Relaxed surfaces of WTa35N18 (P1)

Miller indices refer to the conventional cell with roughly a = 9.2 Å, b = 9.2 Å, c = 9.9 Å, alpha = 90.0°, beta = 90.0°, gamma = 120.0°. A slab's termination, or an adsorbate's site, needn't be the most stable one. Unless it was free, the lattice is the bulk crystal's, which may come from another functional.

A (01-1) slab (36 N, 70 Ta and 2 W atoms), relaxed in r2SCAN with the first 42 atoms held:
108
Lattice="9.1566 0 0 4.5743 12.6361 0 0 0 26.857" pbc="T T F"
Ta 4.586 8.623 11.12
Ta 10.695 8.631 11.093
Ta 7.607 8.701 11.148
N 1.502 3.593 11.538
N 7.631 3.597 11.586
W 6.124 11.084 12.03
Ta 9.138 11.103 11.957
Ta 12.268 11.119 11.98
N 4.632 12.623 12.085
N 7.618 12.627 12.09
Ta 1.536 1.542 12.18
Ta 4.579 1.525 12.202
Ta 7.665 1.513 12.166
N 12.211 9.043 12.582
N 6.077 9.061 12.615
Ta 3.036 3.953 13.008
Ta 9.163 4.032 13.039
Ta 6.116 4.006 13.068
N 4.555 5.467 13.136
Ta 3.026 6.964 13.166
Ta 6.079 6.985 13.229
Ta 9.132 7.034 13.174
N 6.144 1.917 13.628
Ta 10.666 9.489 14.027
Ta 4.562 9.461 14.077
Ta 7.603 9.508 14.081
N 9.126 11.002 14.102
Ta 4.588 12.434 14.207
Ta 7.603 12.507 14.238
Ta 10.692 12.463 14.178
N 10.663 7.429 14.639
N 7.628 7.436 14.678
Ta 1.537 2.293 15.07
Ta 4.578 2.312 15.056
Ta 7.671 2.318 15.083
N 3.05 3.833 15.166
N 9.2 3.834 15.167
Ta 4.586 5.355 15.283
Ta 7.666 5.352 15.251
Ta 10.697 5.37 15.274
N 1.506 0.236 15.714
N 7.627 0.235 15.664
N 10.67 6.854 7.655
N 9.173 3.328 7.782
Ta 4.618 2.077 8.007
Ta 1.535 1.764 8.083
Ta 7.586 1.793 8.087
Ta 4.578 4.748 8.137
Ta 10.665 4.897 8.07
Ta 7.69 4.81 8.248
N 6.135 12.429 8.519
N 12.209 12.461 8.552
Ta 9.098 7.288 8.848
N 7.603 8.84 8.805
N 4.562 8.913 8.83
Ta 3.007 7.359 8.895
Ta 6.081 7.368 8.967
Ta 6.144 10.406 9.186
Ta 12.297 10.466 9.175
Ta 9.093 10.26 9.272
N 3.038 5.266 9.498
N 6.064 5.278 9.522
Ta 3.111 0.09 9.922
Ta 9.191 0.132 9.967
Ta 6.086 0.17 9.951
N 4.561 1.672 10.075
Ta 3.012 3.136 10.095
Ta 9.142 3.195 10.088
Ta 6.099 3.173 10.164
N 10.718 10.733 10.556
Ta 4.547 5.638 10.986
Ta 7.595 5.697 10.996
Ta 10.673 5.664 10.968
N 9.129 7.171 11.004
Ta 3.009 7.831 16.122
Ta 6.117 7.842 16.187
Ta 9.15 7.84 16.151
N 4.562 9.317 16.254
Ta 6.097 10.81 16.291
Ta 9.128 10.833 16.263
Ta 12.167 10.794 16.267
N 6.138 5.747 16.733
Ta 6.1 0.668 17.098
Ta 9.138 0.622 17.17
Ta 3.025 0.689 17.151
N 4.567 2.154 17.184
Ta 3.104 3.733 17.341
Ta 6.08 3.669 17.304
Ta 9.185 3.686 17.302
N 10.635 11.185 17.749
N 7.625 11.209 17.765
W 10.734 6.075 17.994
Ta 4.467 6.233 17.978
Ta 7.775 6.013 18.071
Ta 7.613 9.129 18.261
Ta 10.662 9.092 18.316
N 9.145 7.567 18.43
Ta 4.492 9.232 18.359
N 3.021 7.635 18.485
N 1.555 4.045 18.721
N 7.611 4.011 18.704
Ta 12.237 11.628 19.062
Ta 6.036 11.653 19.091
Ta 9.141 11.673 19.134
Ta 7.591 2.039 19.167
Ta 1.542 2.086 19.197
Ta 4.572 1.731 19.251
N 9.137 0.516 19.473

A (01-1) slab (36 N, 70 Ta and 2 W atoms), relaxed in r2SCAN with the first 42 atoms held:
108
Lattice="9.1566 0 0 4.5743 12.6361 0 0 0 26.8572" pbc="T T F"
Ta 4.588 12.434 11.115
Ta 7.603 12.507 11.146
Ta 10.692 12.463 11.086
N 10.663 7.429 11.547
N 7.628 7.436 11.586
Ta 1.537 2.293 11.978
Ta 4.578 2.312 11.964
Ta 7.671 2.318 11.991
N 3.05 3.833 12.074
N 9.2 3.834 12.075
Ta 4.586 5.355 12.191
Ta 7.666 5.352 12.159
Ta 10.697 5.37 12.182
N 1.506 0.236 12.622
N 7.627 0.235 12.572
Ta 3.028 7.778 13.026
Ta 6.115 7.84 13.069
Ta 9.171 7.849 13.05
N 4.549 9.291 13.139
Ta 6.082 10.815 13.229
Ta 12.184 10.793 13.164
Ta 9.129 10.859 13.168
N 6.143 5.756 13.628
Ta 6.083 0.688 14.019
Ta 9.133 0.64 14.073
Ta 3.028 0.708 14.084
N 4.553 2.209 14.112
Ta 3.03 3.733 14.234
Ta 6.118 3.662 14.179
Ta 9.166 3.655 14.206
N 10.656 11.26 14.624
N 7.628 11.265 14.672
Ta 4.561 6.134 15.043
W 10.704 6.116 15.116
Ta 7.691 6.15 15.066
N 3.041 7.659 15.176
N 9.211 7.655 15.171
Ta 4.576 9.193 15.288
Ta 7.663 9.181 15.252
Ta 10.69 9.21 15.266
N 1.5 4.093 15.701
N 7.634 4.075 15.668
N 10.676 10.694 7.658
N 9.167 7.174 7.784
Ta 4.608 5.932 7.997
Ta 7.586 5.633 8.083
Ta 10.69 5.608 8.065
Ta 4.562 8.605 8.133
Ta 10.67 8.741 8.063
Ta 7.685 8.658 8.244
N 1.559 3.639 8.484
N 7.618 3.657 8.538
N 3.016 0.015 8.827
Ta 9.096 11.116 8.841
N 9.155 0.09 8.86
Ta 12.182 11.195 8.894
W 6.108 11.188 9.044
Ta 1.554 1.617 9.135
Ta 7.732 1.663 9.181
Ta 4.497 1.451 9.287
N 6.058 9.111 9.499
N 12.194 9.105 9.507
Ta 3.11 3.935 9.896
Ta 6.082 3.997 9.937
Ta 9.185 3.977 9.941
N 4.564 5.512 10.062
Ta 3.01 6.975 10.098
Ta 9.144 7.038 10.087
Ta 6.097 7.003 10.156
N 6.142 1.926 10.543
Ta 4.559 9.485 10.985
Ta 7.587 9.527 10.987
Ta 10.673 9.496 10.966
N 9.123 11 10.991
Ta 9.145 11.676 16.142
Ta 12.153 11.671 16.114
N 9.141 0.52 16.244
Ta 6.111 11.679 16.173
Ta 1.515 2.012 16.276
Ta 4.548 2.044 16.259
Ta 7.589 1.997 16.26
N 6.137 9.575 16.712
Ta 3.012 4.53 17.149
Ta 6.101 4.506 17.091
Ta 9.144 4.472 17.174
N 4.559 5.986 17.171
Ta 6.084 7.497 17.296
Ta 9.193 7.502 17.304
Ta 3.103 7.556 17.35
N 6.056 2.394 17.743
N 3.042 2.413 17.753
Ta 4.487 10.071 17.968
Ta 7.734 9.837 18.072
Ta 10.705 9.88 18.101
Ta 3.035 0.331 18.246
Ta 6.083 0.305 18.303
Ta 9.065 0.436 18.346
N 9.135 11.396 18.431
N 12.175 11.468 18.472
N 7.612 7.834 18.699
N 10.712 7.832 18.753
Ta 1.455 2.834 19.084
Ta 7.654 2.827 19.059
Ta 4.559 2.878 19.13
Ta 4.582 5.572 19.244
Ta 7.58 5.864 19.172
Ta 10.706 5.877 19.225
N 9.129 4.335 19.476

A (100) slab (36 N, 70 Ta and 2 W atoms), relaxed in r2SCAN with the first 54 atoms held:
108
Lattice="9.1542 0 0 -0.0093 9.8471 0 0 0 30.818" pbc="T T F"
Ta 1.532 1.183 11.835
Ta 7.621 1.272 11.838
Ta 1.531 6.102 11.838
Ta 4.586 1.18 11.88
Ta 4.579 6.106 11.878
Ta 7.608 6.18 11.851
N 9.129 0.006 12.695
N 3.047 2.425 12.74
N 9.127 4.915 12.698
N 3.043 7.353 12.741
N 6.08 2.453 12.775
N 6.077 7.383 12.776
Ta 1.499 3.679 13.582
Ta 4.546 3.688 13.649
Ta 7.601 3.739 13.625
Ta 1.498 8.612 13.582
Ta 7.595 8.667 13.622
Ta 4.548 8.614 13.65
Ta 3.041 1.184 14.516
Ta 9.13 1.231 14.473
Ta 3.022 6.103 14.497
Ta 6.077 6.158 14.539
Ta 9.125 6.157 14.464
Ta 6.062 1.245 14.553
N 1.499 7.386 15.346
N 4.556 0.006 15.438
N 1.508 2.454 15.355
N 7.624 2.485 15.388
N 4.547 4.924 15.421
N 7.622 7.417 15.38
Ta 0.006 3.738 16.243
Ta 0.003 8.665 16.247
Ta 3.036 3.66 16.277
Ta 6.099 3.728 16.277
Ta 3.029 8.582 16.268
Ta 6.104 8.671 16.286
Ta 7.652 1.222 17.145
Ta 1.556 1.254 17.139
Ta 1.529 6.184 17.134
Ta 7.662 6.161 17.142
W 4.609 1.24 17.192
Ta 4.571 6.185 17.159
N 0.05 0.004 18.026
N 6.125 2.449 18.013
N 0.034 4.923 18.025
N 3.043 4.925 18.024
N 6.137 7.384 18.028
N 3.055 9.846 18.026
Ta 4.565 3.648 18.879
Ta 1.529 3.665 18.923
Ta 7.665 3.682 18.904
Ta 1.53 8.58 18.917
Ta 4.578 8.594 18.886
Ta 7.663 8.607 18.911
N 3.092 2.7 7.568
N 0.012 4.707 7.579
N 3.037 7.668 7.602
Ta 1.573 3.696 8.35
Ta 4.63 3.614 8.368
Ta 7.726 3.646 8.402
Ta 4.624 8.561 8.379
Ta 1.583 8.688 8.429
Ta 7.692 8.591 8.466
Ta 3.096 1.252 9.119
Ta 0.006 6.128 9.097
Ta 3.122 6.181 9.14
W 9.146 1.269 9.317
Ta 6.134 1.374 9.259
Ta 6.128 6.332 9.313
N 1.543 7.345 10.045
N 4.633 0.042 10.05
N 7.635 0.011 10.085
N 1.57 2.432 10.057
N 4.636 4.949 10.054
N 7.626 4.917 10.055
Ta 9.144 3.635 10.971
Ta 3.103 3.68 10.963
Ta 6.097 3.687 11.01
Ta 9.136 8.543 10.995
Ta 3.089 8.605 10.971
Ta 6.104 8.634 11.03
Ta 0.026 1.191 19.807
Ta 6.117 1.182 19.768
Ta 3.053 1.272 19.755
Ta 0.013 6.136 19.775
Ta 6.124 6.079 19.764
Ta 3.041 6.165 19.768
N 4.554 9.831 20.643
N 7.64 2.446 20.705
N 1.493 2.47 20.709
N 4.568 4.884 20.665
N 1.478 7.37 20.706
N 7.645 7.378 20.7
Ta 3.033 3.702 21.527
Ta 0 3.807 21.521
Ta 2.991 8.649 21.468
Ta 6.102 3.681 21.629
Ta 6.105 8.64 21.58
Ta 0.013 8.683 21.704
Ta 4.551 1.372 22.309
Ta 1.548 6.045 22.333
Ta 4.547 6.289 22.295
Ta 1.53 1.172 22.394
Ta 7.595 1.216 22.439
Ta 7.554 6.141 22.38
N 6.098 7.193 23.149
N 9.145 0.214 23.219
N 6.082 2.257 23.185

A (1-11) slab (36 N, 70 Ta and 2 W atoms), relaxed in r2SCAN with the first 41 atoms held:
108
Lattice="9.1555 0 0 4.5688 12.6381 0 0 0 26.844" pbc="T T F"
N 1.521 2.18 11.186
N 4.528 2.173 11.178
Ta 6.119 9.691 11.582
Ta 12.212 9.74 11.59
Ta 9.172 9.706 11.668
N 7.641 11.214 11.721
N 10.676 11.259 11.717
Ta 1.542 0.095 11.769
Ta 4.568 0.138 11.831
Ta 7.615 0.164 11.798
N 9.187 7.646 12.253
Ta 6.057 2.587 12.645
Ta 3.036 2.599 12.665
Ta 9.148 2.618 12.65
N 7.584 4.098 12.728
Ta 3.034 5.602 12.786
Ta 6.056 5.605 12.81
Ta 9.147 5.571 12.804
N 9.173 0.545 13.216
Ta 4.555 8.05 13.628
Ta 7.63 8.03 13.655
W 10.732 8.087 13.674
N 6.095 9.557 13.736
N 12.201 9.595 13.729
Ta 4.586 11.113 13.809
Ta 7.632 11.07 13.87
Ta 10.684 11.121 13.871
N 4.52 6.018 14.276
N 10.682 6.021 14.263
Ta 1.544 0.889 14.674
Ta 4.598 0.909 14.732
Ta 7.644 0.957 14.678
N 3.07 2.416 14.813
N 6.098 2.465 14.806
Ta 1.537 3.927 14.846
Ta 4.562 3.976 14.923
Ta 7.616 4.001 14.89
N 9.166 11.478 15.335
Ta 6.061 6.416 15.736
Ta 9.16 6.457 15.723
Ta 3.025 6.454 15.754
N 2.976 1.903 7.438
N 6.039 1.968 7.389
Ta 4.564 0.415 7.641
Ta 7.634 0.626 7.629
W 1.47 0.405 7.838
Ta 4.553 3.439 7.836
Ta 1.61 3.47 7.826
Ta 7.493 3.453 7.865
N 9.146 11.065 8.125
N 6.066 11.048 8.158
N 7.598 7.508 8.434
N 10.639 7.475 8.42
Ta 2.989 5.888 8.514
Ta 6.122 5.895 8.528
Ta 9.136 5.991 8.608
Ta 6.162 9.042 8.742
Ta 9.144 9.037 8.787
Ta 12.089 8.885 8.887
N 9.142 3.889 9.102
Ta 10.705 11.367 9.509
Ta 4.548 11.395 9.558
Ta 7.635 11.368 9.58
N 7.619 0.297 9.68
Ta 3.02 1.745 9.709
Ta 6.037 1.745 9.742
Ta 9.162 1.771 9.713
N 4.589 9.345 10.126
Ta 4.555 4.202 10.563
Ta 7.598 4.221 10.573
Ta 10.68 4.259 10.578
N 6.075 5.738 10.629
N 3.076 5.754 10.607
Ta 4.582 7.289 10.697
Ta 7.647 7.247 10.752
Ta 10.663 7.259 10.77
N 7.601 7.923 15.83
Ta 6.06 9.393 15.885
Ta 9.185 9.395 15.878
Ta 12.175 9.399 15.865
N 9.171 4.374 16.301
Ta 4.564 11.842 16.669
Ta 7.648 11.89 16.748
N 1.512 0.736 16.777
N 7.658 0.768 16.798
Ta 10.675 11.932 16.776
Ta 3.023 2.32 16.987
Ta 6.164 2.344 16.976
Ta 9.154 2.297 16.958
N 4.521 9.784 17.351
N 10.67 9.796 17.357
Ta 10.799 4.74 17.566
Ta 7.539 4.812 17.585
Ta 4.593 4.657 17.754
Ta 4.549 7.719 17.922
Ta 10.635 7.723 18.013
Ta 7.57 7.794 18.007
N 3.054 6.202 18.063
N 6.079 6.245 18.071
N 4.611 2.614 18.348
Ta 6.177 10.247 18.6
Ta 12.19 10.3 18.729
Ta 1.458 0.456 18.812
Ta 4.542 0.628 18.77
Ta 9.15 10.166 18.806
Ta 7.751 0.382 18.863
N 7.672 11.685 19.109
N 9.122 8.215 19.226

A (101) slab (36 N, 70 Ta and 2 W atoms), relaxed in r2SCAN with the first 41 atoms held:
108
Lattice="9.1542 0 0 4.569 12.6445 0 0 0 26.8696" pbc="T T F"
Ta 4.577 5.813 11.122
Ta 7.611 5.911 11.147
N 1.499 0.803 11.538
N 7.622 0.806 11.584
Ta 9.134 8.32 11.946
Ta 3.08 8.331 11.986
Ta 6.098 8.306 11.99
N 4.603 9.849 12.08
N 7.612 9.851 12.08
Ta 6.098 11.39 12.177
Ta 9.14 11.375 12.197
Ta 12.23 11.367 12.168
N 3.038 6.243 12.572
N 6.071 6.243 12.617
Ta 3.029 1.156 13.007
Ta 9.158 1.235 13.042
Ta 6.104 1.214 13.076
N 4.547 2.667 13.157
Ta 3.031 4.163 13.178
Ta 6.053 4.187 13.244
Ta 9.12 4.226 13.174
N 10.706 11.764 13.626
Ta 10.643 6.692 14.015
Ta 4.537 6.657 14.073
Ta 7.592 6.712 14.086
N 9.118 8.209 14.101
Ta 4.569 9.651 14.21
Ta 7.599 9.725 14.235
Ta 10.676 9.673 14.176
N 10.653 4.626 14.627
N 7.614 4.629 14.672
Ta 6.099 12.138 15.069
Ta 9.147 12.168 15.053
Ta 12.232 12.163 15.08
N 3.055 1.039 15.168
N 9.195 1.043 15.171
Ta 7.643 2.543 15.248
W 4.599 2.528 15.297
Ta 1.546 2.573 15.265
N 6.067 10.083 15.71
N 12.188 10.081 15.664
N 1.524 4.072 7.646
N 9.168 0.537 7.779
Ta 9.159 11.938 7.998
Ta 4.584 1.958 8.137
Ta 1.501 2.111 8.071
Ta 6.106 11.624 8.065
Ta 12.143 11.64 8.083
Ta 7.689 2.02 8.245
N 6.136 9.651 8.492
N 12.17 9.661 8.536
Ta 9.109 4.514 8.835
N 4.566 6.123 8.832
N 7.61 6.055 8.788
Ta 3.017 4.566 8.886
Ta 6.093 4.577 8.966
Ta 6.133 7.623 9.142
Ta 3.136 7.67 9.184
W 9.016 7.468 9.377
N 3.042 2.478 9.493
N 6.063 2.486 9.524
Ta 7.679 9.944 9.905
Ta 4.595 9.981 9.939
Ta 10.641 10.014 9.936
Ta 3.006 0.35 10.093
Ta 9.137 0.403 10.084
N 9.123 11.527 10.067
Ta 6.094 0.375 10.161
N 10.702 7.941 10.53
Ta 1.515 2.868 10.96
Ta 4.547 2.851 10.985
Ta 7.592 2.901 10.992
N 9.124 4.378 10.99
Ta 10.688 5.825 11.055
Ta 2.979 5.05 16.121
Ta 9.131 5.041 16.142
Ta 6.085 5.042 16.159
N 4.545 6.529 16.245
Ta 2.994 8.005 16.26
Ta 6.082 8.019 16.275
Ta 9.114 8.043 16.257
N 6.109 2.941 16.699
Ta 7.584 10.528 17.147
Ta 10.656 10.513 17.093
Ta 4.542 10.469 17.172
N 9.121 12 17.173
Ta 3.1 0.94 17.34
Ta 6.069 0.868 17.29
Ta 9.171 0.89 17.309
N 10.619 8.402 17.745
N 7.609 8.418 17.753
Ta 4.441 3.427 17.921
Ta 7.72 3.219 18.059
Ta 1.522 3.253 18.11
Ta 7.596 6.342 18.244
Ta 10.648 6.313 18.306
Ta 4.479 6.444 18.345
N 9.115 4.774 18.431
N 3.007 4.842 18.481
N 1.551 1.219 18.749
N 7.582 1.21 18.697
Ta 6.025 8.849 19.088
Ta 12.222 8.838 19.056
Ta 9.121 8.883 19.132
Ta 9.125 11.579 19.24
Ta 6.103 11.898 19.2
Ta 12.14 11.878 19.162
N 4.541 10.354 19.473

A (-111) slab (36 N, 70 Ta and 2 W atoms), relaxed in r2SCAN with the first 42 atoms held:
108
Lattice="9.1555 0 0 4.5736 12.6468 0 0 0 26.8414" pbc="T T F"
Ta 10.693 9.446 11.149
Ta 4.562 9.531 11.118
Ta 7.616 9.504 11.087
N 3.052 1.892 11.547
N 6.102 1.89 11.586
Ta 3.036 7.032 11.981
Ta 6.057 7.01 11.99
Ta 9.148 7.021 11.96
N 4.528 5.487 12.081
N 10.676 5.497 12.075
Ta 3.022 3.945 12.183
Ta 6.057 3.973 12.171
Ta 9.16 3.968 12.194
N 6.098 9.095 12.569
N 12.226 9.091 12.619
W 1.583 1.516 13.009
Ta 4.561 1.464 13.035
N 0.038 0.034 13.136
Ta 7.637 1.486 13.06
Ta 9.177 11.107 13.168
Ta 6.125 11.18 13.158
Ta 12.219 11.154 13.218
N 7.597 3.57 13.624
Ta 7.644 8.648 14.016
N 9.173 7.132 14.106
Ta 10.7 8.629 14.081
Ta 4.598 8.691 14.073
Ta 10.697 5.622 14.237
Ta 4.568 5.692 14.208
Ta 7.615 5.665 14.176
N 7.649 10.707 14.621
N 10.68 10.705 14.67
Ta 3.031 3.2 15.048
Ta 9.166 3.171 15.038
Ta 6.068 3.175 15.081
Ta 3.04 0.119 15.247
Ta 6.062 0.143 15.249
N 1.533 1.651 15.153
N 4.527 1.663 15.159
Ta 9.154 0.13 15.281
N 3.072 5.251 15.71
N 6.107 5.256 15.666
N 7.629 11.282 7.659
N 4.555 2.154 7.782
Ta 9.134 3.409 8.002
Ta 3.061 0.591 8.072
Ta 9.152 0.742 8.137
Ta 3.031 3.71 8.069
Ta 6.143 3.692 8.083
Ta 6.04 0.676 8.245
N 3.013 5.677 8.496
N 6.105 5.665 8.542
N 4.582 9.224 8.826
N 10.704 9.295 8.807
Ta 9.208 10.848 8.844
Ta 6.139 10.773 8.897
Ta 12.224 10.77 8.966
Ta 3.019 7.708 9.143
Ta 5.995 7.66 9.183
Ta 9.233 7.867 9.287
N 1.535 0.219 9.504
N 7.665 0.211 9.526
Ta 4.542 5.344 9.946
Ta 7.644 5.325 9.938
Ta 10.618 5.39 9.899
Ta 1.547 2.343 10.11
Ta 4.58 2.288 10.086
N 9.161 3.814 10.068
Ta 7.62 2.323 10.153
N 7.585 7.403 10.545
N 9.174 10.972 10.994
Ta 10.707 12.445 10.993
Ta 4.6 12.522 10.998
Ta 7.62 12.473 10.983
Ta 6.157 10.295 16.119
Ta 9.159 10.303 16.144
N 4.585 8.813 16.246
Ta 12.196 10.295 16.176
Ta 3.052 7.326 16.285
Ta 6.13 7.328 16.258
Ta 9.171 7.3 16.254
N 12.17 12.402 16.706
Ta 7.638 4.819 17.1
Ta 10.705 4.82 17.139
N 9.173 3.343 17.165
Ta 4.587 4.865 17.163
Ta 4.554 1.817 17.303
Ta 7.658 1.831 17.295
Ta 1.475 1.767 17.352
N 7.66 6.938 17.739
N 10.67 6.926 17.768
Ta 4.666 11.902 17.965
Ta 7.601 12.089 18.101
Ta 10.581 12.139 18.073
Ta 4.692 8.875 18.349
Ta 7.654 9.028 18.308
Ta 10.688 9.003 18.251
N 9.172 10.578 18.429
N 6.127 10.498 18.485
N 3.031 1.486 18.746
N 6.133 1.519 18.689
W 5.995 6.516 18.937
Ta 3.115 6.482 19.087
Ta 9.138 6.457 19.125
Ta 3.049 3.447 19.202
Ta 6.168 3.502 19.163
Ta 9.217 3.764 19.243
N 4.615 5.005 19.466

A (011) slab (36 N, 70 Ta and 2 W atoms), relaxed in r2SCAN with the first 41 atoms held:
108
Lattice="9.1566 0 0 4.5768 12.6475 0 0 0 26.8398" pbc="T T F"
Ta 4.582 10.393 11.101
Ta 7.668 10.356 11.106
Ta 10.695 10.376 11.081
N 9.135 2.778 11.501
Ta 6.12 7.937 11.95
Ta 9.176 7.92 11.937
N 7.634 6.401 12.028
N 10.668 6.362 12.027
Ta 3.033 7.881 12.001
Ta 9.138 4.847 12.099
Ta 3.032 4.824 12.166
Ta 6.084 4.89 12.159
N 9.217 9.951 12.579
N 12.203 9.957 12.576
Ta 1.508 2.364 12.967
Ta 4.559 2.405 13.025
Ta 7.61 2.431 12.962
N 3.053 0.853 13.101
N 6.088 0.902 13.11
Ta 6.12 11.961 13.183
Ta 9.173 11.984 13.217
Ta 12.187 12.029 13.153
N 4.56 4.475 13.622
Ta 4.567 9.501 14.038
Ta 7.697 9.527 14.027
N 6.148 8.038 14.105
W 10.709 9.568 14.071
Ta 4.591 6.549 14.19
Ta 7.672 6.517 14.186
Ta 10.702 6.543 14.173
N 4.555 11.575 14.593
Ta 6.121 4.096 15.035
Ta 9.168 4.074 15.004
N 1.507 2.514 15.113
N 7.636 2.562 15.119
Ta 3.041 4.027 15.074
Ta 9.137 1.005 15.194
Ta 3.035 0.987 15.257
Ta 6.09 1.056 15.25
N 3.055 6.109 15.652
N 9.206 6.111 15.651
N 4.594 12.163 7.612
N 1.488 3.001 7.744
Ta 9.147 1.469 8.03
W 5.984 4.271 8.039
Ta 3.191 4.389 8.013
Ta 6.118 1.649 8.112
Ta 9.207 4.571 8.066
Ta 2.951 1.541 8.255
N 9.121 6.55 8.493
N 10.676 10.141 8.773
N 7.651 10.184 8.767
Ta 6.155 11.736 8.825
Ta 12.248 11.67 8.834
Ta 9.179 11.656 8.915
Ta 9.139 8.597 9.094
Ta 12.087 8.682 9.268
Ta 6.195 8.75 9.256
N 4.621 1.076 9.476
N 7.633 1.087 9.485
Ta 4.579 6.235 9.885
Ta 7.569 6.277 9.862
Ta 10.713 6.26 9.857
N 3.064 4.674 10.047
N 6.072 4.711 10.041
Ta 1.487 3.201 10.086
Ta 7.623 3.232 10.057
Ta 4.573 3.137 10.169
N 4.56 8.303 10.537
Ta 9.135 0.689 10.949
Ta 3.093 0.686 10.952
Ta 6.121 0.705 10.966
N 6.135 11.862 10.999
Ta 6.081 11.176 16.071
Ta 9.161 11.232 16.112
Ta 12.22 11.193 16.066
Ta 9.176 8.14 16.248
Ta 3.046 8.198 16.229
N 7.661 9.68 16.2
N 10.653 9.689 16.195
Ta 6.133 8.155 16.264
N 4.563 0.634 16.719
N 6.122 4.229 17.143
Ta 4.575 5.707 17.111
Ta 7.694 5.686 17.091
Ta 10.707 5.682 17.129
Ta 1.515 2.674 17.256
Ta 4.605 2.692 17.288
Ta 7.603 2.662 17.323
N 4.576 7.823 17.717
Ta 6.225 0.179 17.941
Ta 2.975 0.317 18.075
Ta 9.16 0.339 18.051
Ta 4.584 9.924 18.216
Ta 7.6 9.836 18.297
Ta 10.727 9.82 18.3
N 6.122 11.442 18.391
N 12.241 11.406 18.404
N 3.073 2.35 18.668
N 9.165 2.369 18.714
Ta 2.944 7.414 18.986
Ta 6.206 7.386 18.977
Ta 9.157 7.389 18.999
Ta 3.11 4.315 19.155
Ta 9.161 4.364 19.193
Ta 6.125 4.549 19.187
N 7.681 5.922 19.45
N 10.717 5.876 19.421

A (1-10) slab (36 N, 70 Ta and 2 W atoms), relaxed in r2SCAN with the first 48 atoms held:
108
Lattice="9.1555 0 0 -0.0065 9.8471 0 0 0 29.9051" pbc="T T F"
Ta 0.018 3.689 11.83
Ta 0.021 8.614 11.832
Ta 3.063 3.695 11.905
Ta 6.116 3.735 11.874
Ta 3.064 8.62 11.9
Ta 6.125 8.678 11.87
N 1.526 2.431 12.75
N 7.632 2.457 12.72
N 7.649 7.392 12.713
N 4.618 0.014 12.794
N 4.597 4.931 12.789
N 1.525 7.36 12.75
Ta 3.062 1.192 13.645
W 6.163 1.248 13.624
Ta 9.141 1.19 13.611
Ta 3.035 6.111 13.648
Ta 9.142 6.109 13.61
Ta 6.115 6.194 13.636
Ta 1.482 3.687 14.511
Ta 4.584 3.669 14.526
Ta 7.602 3.658 14.503
Ta 1.481 8.621 14.508
Ta 4.572 8.591 14.525
Ta 7.614 8.603 14.491
N 6.114 0.009 15.379
N 9.107 0.014 15.391
N 3.022 2.463 15.39
N 6.101 4.935 15.392
N 9.109 4.923 15.39
N 3.009 7.396 15.39
Ta 4.591 1.265 16.242
Ta 1.493 1.241 16.278
Ta 7.611 1.281 16.268
Ta 1.481 6.167 16.274
Ta 4.572 6.194 16.258
Ta 7.616 6.189 16.281
Ta 3.04 3.749 17.134
Ta 6.117 8.592 17.146
Ta 3.041 8.676 17.134
Ta 6.122 3.676 17.155
Ta 9.148 3.749 17.176
Ta 9.143 8.677 17.176
N 4.607 0.016 17.99
N 1.532 2.496 18.039
N 4.597 4.935 17.999
N 1.523 7.428 18.032
N 7.653 2.464 18.07
N 7.65 7.394 18.069
N 1.525 0.241 7.599
N 4.646 0.201 7.631
N 7.646 2.322 7.635
N 4.644 5.122 7.621
N 1.523 5.159 7.603
N 7.646 7.244 7.626
Ta 3.08 1.169 8.329
Ta 3.082 6.09 8.33
Ta 0.046 1.275 8.378
Ta 6.157 1.26 8.409
Ta 0.04 6.194 8.375
Ta 6.149 6.185 8.398
Ta 1.574 3.695 9.177
Ta 7.638 3.706 9.162
Ta 4.582 3.785 9.178
Ta 1.571 8.619 9.175
Ta 7.64 8.627 9.156
Ta 4.579 8.704 9.173
N 3.094 2.475 10.111
N 6.123 2.509 10.12
N 0.029 4.908 10.071
N 3.09 7.402 10.11
N 6.118 7.436 10.114
N 0.027 9.834 10.069
Ta 1.568 1.18 11.002
Ta 7.635 1.189 11.01
Ta 1.558 6.109 11.001
Ta 7.635 6.126 11
Ta 4.587 6.179 11.03
Ta 4.591 1.269 11.058
Ta 3.08 1.248 18.896
Ta 6.121 1.21 18.925
Ta 6.119 6.136 18.932
Ta 3.079 6.186 18.894
Ta 0.022 1.24 18.969
Ta 0.02 6.16 18.966
Ta 4.602 3.673 19.744
Ta 7.637 3.738 19.809
Ta 1.571 3.755 19.784
Ta 4.601 8.598 19.752
Ta 1.562 8.671 19.786
Ta 7.628 8.661 19.802
N 0.041 0.031 20.745
N 6.113 2.439 20.713
N 3.082 2.451 20.702
N 3.093 7.381 20.716
N 6.105 7.371 20.724
N 0.027 4.946 20.756
Ta 4.595 1.115 21.537
W 1.587 1.209 21.496
Ta 4.597 6.014 21.537
Ta 7.646 1.211 21.578
Ta 1.579 6.141 21.57
Ta 7.629 6.131 21.585
Ta 0.065 3.488 22.259
Ta 3.049 3.748 22.329
Ta 6.145 3.765 22.334
Ta 0.019 8.473 22.286
Ta 6.151 8.706 22.334
Ta 3.01 8.752 22.299
